Relaxed structures from a DFT study of these cases:
- a 2-atom Rh cluster on α-cristobalite SiO2(101) with 4.9 Cl per nm²
- a single Rh adatom on α-cristobalite SiO2(101) with 4.9 Cl per nm²
- a 3-atom Rh cluster on α-cristobalite SiO2(101) with 4.9 Cl per nm²
- a 4-atom Rh cluster on α-cristobalite SiO2(101) with 4.9 Cl per nm²
- a 5-atom Rh cluster on α-cristobalite SiO2(101) with 4.9 Cl per nm²
- a 6-atom Rh cluster on α-cristobalite SiO2(101) with 4.9 Cl per nm²

They can include metastable forms and reference structures, such as a clean host or a free molecule. Learned potentials proposed many of the starting structures, and made any amorphous part.

A slab (Cl8H8O56Rh6Si32), relaxed in rev-vdW-DF2 with the first 40 atoms held:
110
Lattice="12.8567 0 0 -2.0524 12.6918 0 0 0 27.2" pbc="T T F"
H 7.08 2.814 2
H 3.353 5.987 2
H -0.375 9.16 2
H 8.755 12.333 2
H 1.73 0.184 2.474
H 10.859 3.357 2.474
H 7.132 6.53 2.474
H 3.405 9.703 2.474
O 5.86 1.102 3.332
O 2.133 4.275 3.332
O 11.262 7.448 3.332
O 7.535 10.621 3.332
Si 6.589 2.542 3.355
Si 2.862 5.715 3.355
Si -0.866 8.888 3.355
Si 8.264 12.061 3.355
Si 2.254 0.294 3.843
O 9.267 0.518 3.774
Si 11.383 3.467 3.843
O 5.539 3.691 3.774
Si 7.656 6.64 3.843
O 1.812 6.864 3.774
Si 3.929 9.813 3.843
O 10.941 10.037 3.774
O 0 2.816 3.898
O 9.129 5.989 3.898
O 5.402 9.162 3.898
O 1.675 12.335 3.898
Si 5.232 0.017 4.345
O 2.383 1.84 4.29
Si 1.505 3.19 4.345
O 11.512 5.013 4.29
Si 10.634 6.363 4.345
O 7.785 8.186 4.29
Si 6.907 9.536 4.345
O 4.058 11.359 4.29
O 7.806 2.578 4.414
O 4.078 5.75 4.414
O 0.351 8.923 4.414
O 9.48 12.096 4.414
Si 10.787 11.238 4.847
Si 9.104 1.716 4.853
O 10.415 2.675 4.888
Si 5.378 4.888 4.866
O 6.688 5.848 4.892
Si 1.643 8.063 4.856
O 2.96 9.014 4.894
O -0.769 12.206 4.883
O 1.584 3.833 5.837
O 5.255 0.638 5.855
O 10.615 6.968 5.864
O 6.967 10.115 5.875
O 8.89 1.08 6.325
O 1.35 7.487 6.349
O 10.665 10.586 6.318
O 5.188 4.276 6.359
Si 4.728 0.406 7.372
O 0.185 2.288 7.436
Si 1.05 3.648 7.351
Si 10.147 6.882 7.42
Si 6.462 9.937 7.42
O 1.867 11.681 7.414
O 5.639 8.535 7.502
O 3.561 6.946 7.631
O 0.066 4.882 7.711
O 9.354 5.487 7.667
O 5.432 11.169 7.732
O 11.043 0.616 7.811
Si 9.577 1.32 7.779
O 3.692 1.587 7.789
Si 5.837 4.473 7.843
Si 2.117 7.656 7.769
O 9.303 8.177 7.847
Si -1.637 10.936 7.798
O 7.325 3.827 7.887
O 9.787 2.912 8.046
O -1.323 12.522 7.985
O -0.214 10.137 8.067
O 5.939 6.039 8.246
O 2.282 9.224 8.171
Si 12.535 1.028 8.305
O 5.955 0.451 8.437
O 2.274 3.683 8.419
Si 8.821 4.164 8.424
O 11.488 6.882 8.377
Si 4.978 7.337 8.35
Si 1.342 10.519 8.411
O 7.604 9.995 8.554
O 10.053 10.54 8.82
Si 5.26 12.337 8.846
O 8.581 0.664 8.877
Si 3.554 2.79 8.877
O 4.888 3.703 8.909
Si -0.106 5.991 8.88
O 1.231 6.936 8.945
Si 8.945 9.196 9.133
Rh -0.561 8.457 9.898
Cl 12.506 1.416 10.303
Cl 7.678 7.555 10.347
Cl 4.482 7.837 10.265
Cl 1.56 11.259 10.338
Cl 8.843 4.321 10.455
Cl -0.302 4.963 10.66
Cl 5.084 11.583 10.723
Cl 3.256 2.099 10.761
Rh 10.428 9.742 10.848
Rh 9.607 7.554 11.621
Rh 0.03 9.971 11.718
Rh -0.88 7.012 11.89
Rh 11.089 8.953 13.047
